Relaxed structures: P42/mnm SnO2(110) on P-421m BaS3(100)

4 cells of SnO2(110) on 3 of BaS3(100), with [1-10] along [010]; the film is strained by +2.2% and −2.6% in the plane and +0.9% along its normal. The learned potential PET-MAD placed the film on the substrate, for up to three pairs of terminations. DFT then relaxed up to 6 Å on each side of the interface, with the rest of the substrate held and the rest of the film rigid, and the same atoms of each slab alone.

The interface (18 Ba, 96 O, 54 S and 48 Sn atoms), relaxed in r2SCAN+rVV10:
216
Lattice="0 6.8689 0 -12.4914 0 0 0 0 53.76" pbc="T T F"
S -10.356 1.434 6.662
S -6.192 1.434 6.662
S -2.028 1.434 6.662
S -9.236 0.137 7.798
S -5.072 0.137 7.798
S -0.908 0.137 7.798
Ba -8.347 3.363 8.132
Ba -4.184 3.363 8.132
Ba -0.02 3.363 8.132
S -10.354 5.71 9.048
S -6.19 5.71 9.048
S -2.027 5.71 9.048
S -10.504 2.168 10.204
S -6.34 2.168 10.204
S -2.176 2.168 10.204
S -11.635 3.409 11.431
S -7.471 3.409 11.431
S -3.308 3.409 11.431
Ba -8.355 6.821 11.363
Ba -4.191 6.821 11.363
Ba -0.027 6.821 11.363
S -10.505 4.665 12.623
S -6.341 4.665 12.623
S -2.177 4.665 12.623
S -10.314 1.231 13.596
S -6.15 1.231 13.596
S -1.986 1.231 13.596
S -9.191 0 14.827
S -5.028 0 14.827
S -0.864 0 14.827
Ba -8.328 3.434 14.827
Ba -4.164 3.434 14.827
Ba 0 3.434 14.827
S -10.314 5.638 16.058
S -6.15 5.638 16.058
S -1.986 5.638 16.058
S -10.505 2.204 17.031
S -6.341 2.204 17.031
S -2.177 2.204 17.031
Ba -8.328 0 18.261
Ba -4.164 0 18.261
Ba 0 0 18.261
S -11.628 3.434 18.261
S -7.464 3.434 18.261
S -3.3 3.434 18.261
S -10.505 4.665 19.492
S -6.341 4.665 19.492
S -2.177 4.665 19.492
S -10.314 1.231 20.465
S -6.15 1.231 20.465
S -1.986 1.231 20.465
S -0.844 0.013 21.705
Ba -8.33 3.442 21.684
Ba -4.162 3.434 21.703
Ba -0.008 3.448 21.682
S -9.198 6.856 21.701
S -5.046 6.857 21.715
S -10.343 5.641 22.931
S -6.187 5.629 22.953
S -1.951 5.65 22.96
S -10.513 2.178 23.809
S -2.196 2.177 23.938
S -6.278 2.193 23.96
S -11.655 3.409 25.021
S -7.634 3.382 24.973
Ba -8.402 0.158 25.138
Ba -4.136 6.811 25.097
Ba -12.418 0.184 25.25
S -3.127 3.454 25.287
S -10.464 4.604 26.211
S -1.793 4.69 26.245
S -6.688 4.618 26.336
O -1.317 0.747 27.447
O -10.69 0.766 27.42
O -4.444 0.709 27.471
O -7.548 0.774 27.473
Sn -9.13 0.806 28.744
O -12.264 2.913 28.688
O -9.101 2.909 28.719
O -2.923 2.905 28.715
O -9.104 5.556 28.741
Sn -12.244 0.807 28.757
Sn -5.996 0.794 28.77
Sn -2.877 0.787 28.751
O -5.965 2.894 28.814
Sn -10.69 4.229 28.756
Sn -7.544 4.226 28.787
Sn -1.342 4.23 28.782
O -12.271 5.558 28.768
O -2.935 5.549 28.904
O -5.951 5.552 28.868
Sn -4.444 4.209 28.989
O -10.685 0.818 30.105
O -7.569 0.801 30.116
O -4.431 0.837 30.124
O -1.319 0.834 30.109
O -10.686 4.212 30.831
O -7.557 4.216 30.856
O -1.326 4.19 30.852
O -4.439 4.18 30.955
Sn -10.685 0.789 32.172
Sn -7.563 0.786 32.171
Sn -4.44 0.793 32.177
Sn -1.319 0.792 32.171
O -12.245 2.131 32.187
O -9.125 2.131 32.188
O -6.008 2.13 32.204
O -2.874 2.131 32.211
Sn -12.243 4.221 32.171
Sn -9.129 4.22 32.173
Sn -6.018 4.219 32.224
Sn -2.862 4.222 32.224
O -12.248 6.313 32.168
O -9.128 6.311 32.179
O -5.999 6.311 32.182
O -2.877 6.313 32.184
O -10.686 4.225 33.505
O -7.563 4.225 33.505
O -4.44 4.225 33.505
O -1.317 4.225 33.505
O -10.686 0.792 34.251
O -7.563 0.792 34.251
O -4.44 0.792 34.251
O -1.317 0.792 34.251
Sn -12.248 0.792 35.572
Sn -9.125 0.792 35.572
Sn -6.002 0.792 35.572
Sn -2.879 0.792 35.572
O -12.248 2.885 35.571
O -9.125 2.885 35.571
O -6.002 2.885 35.571
O -2.879 2.885 35.571
Sn -10.686 4.226 35.572
Sn -7.563 4.226 35.572
Sn -4.44 4.226 35.572
Sn -1.317 4.226 35.572
O -12.248 5.567 35.573
O -9.125 5.567 35.573
O -6.002 5.567 35.573
O -2.879 5.567 35.573
O -10.686 0.79 36.893
O -7.563 0.79 36.893
O -4.44 0.79 36.893
O -1.317 0.79 36.893
O -10.686 4.227 37.639
O -7.563 4.227 37.639
O -4.44 4.227 37.639
O -1.317 4.227 37.639
Sn -10.686 0.792 38.961
Sn -7.563 0.792 38.961
Sn -4.44 0.792 38.961
Sn -1.317 0.792 38.961
O -12.248 2.132 38.961
O -9.125 2.132 38.961
O -6.002 2.132 38.961
O -2.879 2.132 38.961
Sn -12.248 4.226 38.961
Sn -9.125 4.226 38.961
Sn -6.002 4.226 38.961
Sn -2.879 4.226 38.961
O -12.248 6.32 38.96
O -9.125 6.32 38.96
O -6.002 6.32 38.96
O -2.879 6.32 38.96
O -10.686 4.225 40.282
O -7.563 4.225 40.282
O -4.44 4.225 40.282
O -1.317 4.225 40.282
O -10.686 0.792 41.028
O -7.563 0.792 41.028
O -4.44 0.792 41.028
O -1.317 0.792 41.028
Sn -12.248 0.789 42.305
Sn -9.125 0.789 42.305
Sn -6.002 0.789 42.305
Sn -2.879 0.789 42.305
O -12.247 2.873 42.345
O -9.124 2.873 42.345
O -6.001 2.873 42.345
O -2.878 2.873 42.345
O -12.246 5.574 42.345
O -9.123 5.574 42.345
O -6 5.574 42.345
O -2.878 5.574 42.345
Sn -10.685 4.223 42.391
Sn -7.562 4.223 42.391
Sn -4.439 4.223 42.391
Sn -1.317 4.223 42.391
O -10.687 0.789 43.639
O -7.564 0.789 43.639
O -4.441 0.789 43.639
O -1.318 0.789 43.639
O -10.684 4.224 44.45
O -7.561 4.224 44.45
O -4.439 4.224 44.45
O -1.316 4.224 44.45
Sn -10.687 0.787 45.641
Sn -7.564 0.787 45.641
Sn -4.441 0.787 45.641
Sn -1.318 0.787 45.641
O -12.248 2.061 45.904
O -9.125 2.061 45.904
O -6.002 2.061 45.904
O -2.879 2.061 45.904
Sn -12.247 4.222 45.897
Sn -9.124 4.222 45.897
Sn -6.002 4.222 45.897
Sn -2.879 4.222 45.897
O -12.247 6.381 45.903
O -9.125 6.381 45.903
O -6.002 6.381 45.903
O -2.879 6.381 45.903
O -10.686 4.225 47.092
O -7.563 4.225 47.092
O -4.44 4.225 47.092
O -1.317 4.225 47.092

The strained slab of P42/mnm SnO2(110) alone (96 O and 48 Sn atoms), relaxed in r2SCAN+rVV10:
144
Lattice="0 6.8689 0 -12.4914 0 0 0 0 33.6" pbc="T T F"
O -10.687 0.799 6.975
O -7.564 0.799 6.976
O -4.441 0.799 6.975
O -1.318 0.799 6.976
Sn -12.248 0.798 8.168
Sn -9.125 0.798 8.168
Sn -6.002 0.798 8.168
Sn -2.88 0.798 8.168
O -12.248 2.957 8.181
O -9.125 2.957 8.181
O -6.002 2.957 8.181
O -2.879 2.957 8.181
O -12.248 5.508 8.179
O -9.125 5.508 8.179
O -6.002 5.508 8.179
O -2.879 5.508 8.179
Sn -10.686 4.233 8.43
Sn -7.564 4.233 8.429
Sn -4.441 4.233 8.43
Sn -1.318 4.233 8.43
O -10.687 0.798 9.622
O -7.564 0.798 9.621
O -4.441 0.798 9.621
O -1.318 0.798 9.621
O -10.686 4.235 10.426
O -7.563 4.235 10.426
O -4.441 4.235 10.426
O -1.318 4.235 10.426
Sn -10.686 0.801 11.671
Sn -7.563 0.801 11.671
Sn -4.44 0.801 11.671
Sn -1.317 0.801 11.671
O -12.247 2.153 11.723
O -9.124 2.153 11.723
O -6.001 2.153 11.723
O -2.878 2.153 11.723
O -12.247 6.317 11.726
O -9.124 6.317 11.726
O -6.001 6.317 11.725
O -2.878 6.317 11.725
Sn -12.248 4.235 11.762
Sn -9.125 4.235 11.762
Sn -6.002 4.235 11.762
Sn -2.879 4.235 11.762
O -10.686 4.236 13.039
O -7.563 4.236 13.039
O -4.44 4.236 13.039
O -1.317 4.236 13.039
O -10.686 0.803 13.785
O -7.563 0.803 13.785
O -4.44 0.803 13.785
O -1.317 0.803 13.785
Sn -12.248 0.802 15.106
Sn -9.125 0.802 15.106
Sn -6.002 0.802 15.106
Sn -2.879 0.802 15.106
O -12.248 2.896 15.106
O -9.125 2.896 15.106
O -6.002 2.896 15.106
O -2.879 2.896 15.106
Sn -10.686 4.237 15.106
Sn -7.563 4.237 15.106
Sn -4.441 4.237 15.106
Sn -1.318 4.237 15.106
O -12.248 5.578 15.107
O -9.125 5.578 15.107
O -6.002 5.578 15.107
O -2.879 5.578 15.107
O -10.686 0.801 16.428
O -7.563 0.801 16.428
O -4.44 0.801 16.428
O -1.317 0.801 16.428
O -10.686 4.238 17.174
O -7.563 4.238 17.174
O -4.44 4.238 17.174
O -1.317 4.238 17.174
Sn -10.686 0.802 18.495
Sn -7.563 0.802 18.495
Sn -4.441 0.802 18.495
Sn -1.318 0.802 18.495
O -12.248 2.143 18.496
O -9.125 2.143 18.496
O -6.002 2.143 18.496
O -2.879 2.143 18.496
Sn -12.248 4.237 18.495
Sn -9.125 4.237 18.495
Sn -6.002 4.237 18.495
Sn -2.879 4.237 18.495
O -12.248 6.33 18.494
O -9.125 6.33 18.494
O -6.002 6.33 18.494
O -2.879 6.33 18.494
O -10.686 4.236 19.816
O -7.563 4.236 19.816
O -4.44 4.236 19.816
O -1.317 4.236 19.816
O -10.686 0.803 20.562
O -7.563 0.803 20.562
O -4.44 0.803 20.562
O -1.317 0.803 20.562
Sn -12.248 0.8 21.839
Sn -9.125 0.8 21.839
Sn -6.002 0.8 21.839
Sn -2.879 0.8 21.839
O -12.247 2.884 21.88
O -9.124 2.884 21.88
O -6.001 2.884 21.88
O -2.878 2.884 21.88
Sn -10.685 4.234 21.925
Sn -7.562 4.234 21.925
Sn -4.439 4.234 21.925
Sn -1.317 4.234 21.925
O -12.246 5.585 21.879
O -9.123 5.585 21.879
O -6.001 5.585 21.879
O -2.878 5.585 21.879
O -10.687 0.8 23.173
O -7.564 0.8 23.173
O -4.441 0.8 23.173
O -1.318 0.8 23.173
O -10.684 4.234 23.984
O -7.562 4.234 23.984
O -4.439 4.234 23.984
O -1.316 4.234 23.984
Sn -10.687 0.797 25.176
Sn -7.564 0.797 25.176
Sn -4.441 0.797 25.176
Sn -1.319 0.797 25.176
O -12.248 2.072 25.438
O -9.125 2.072 25.438
O -6.002 2.072 25.438
O -2.879 2.072 25.438
Sn -12.247 4.233 25.432
Sn -9.124 4.233 25.432
Sn -6.002 4.233 25.432
Sn -2.879 4.233 25.432
O -12.248 6.392 25.438
O -9.125 6.392 25.438
O -6.002 6.392 25.438
O -2.879 6.392 25.438
O -10.686 4.236 26.626
O -7.563 4.236 26.626
O -4.44 4.236 26.626
O -1.317 4.236 26.626
